Relaxed crystal structures

CaTe (F-43m), relaxed in r2SCAN:
{"group": "F-43m", "cell": {"a": 7.079}, "sites": [["Ca", "4a", 0, 0, 0], ["Te", "4c", 0.25, 0.25, 0.25]]}

BaMgTe2 (Pnma), relaxed in r2SCAN:
{"group": "Pnma", "cell": {"a": 8.254, "b": 4.613, "c": 15.567}, "sites": [["Ba", "4c", 0.3353, 0.75, 0.1357], ["Mg", "4c", 0.7876, 0.25, 0.1301], ["Te", "4c", 0.7336, 0.75, 0.0344], ["Te", "4c", 0.0611, 0.25, 0.2338]]}

Mg3BeTe4 (Pmn21), relaxed in r2SCAN:
{"group": "Pmn2_1", "cell": {"a": 8.851, "b": 7.665, "c": 7.245}, "sites": [["Be", "2a", 0, 0.8296, 0], ["Mg", "2a", 0, 0.157, 0.4979], ["Mg", "4b", 0.2478, 0.3292, 0.0006], ["Te", "2a", 0, 0.8247, 0.3412], ["Te", "2a", 0, 0.133, 0.8848], ["Te", "4b", 0.2702, 0.3224, 0.3865]]}

MgBeTe2 (Pna21), relaxed in r2SCAN:
{"group": "Pna2_1", "cell": {"a": 7.339, "b": 8.64, "c": 7.015}, "sites": [["Mg", "4a", 0.0877, 0.6222, 0], ["Be", "4a", 0.0741, 0.1259, 0.0013], ["Te", "4a", 0.0606, 0.1052, 0.3534], ["Te", "4a", 0.1039, 0.6458, 0.3976]]}

MgBe3Te4 (Pmn21), relaxed in r2SCAN:
{"group": "Pmn2_1", "cell": {"a": 8.282, "b": 7.154, "c": 6.803}, "sites": [["Mg", "2a", 0, 0.8371, 0], ["Be", "2a", 0, 0.1789, 0.4986], ["Be", "4b", 0.251, 0.3372, -0.0013], ["Te", "2a", 0, 0.8427, 0.4068], ["Te", "2a", 0, 0.2004, 0.8615], ["Te", "4b", 0.2308, 0.3463, 0.3615]]}
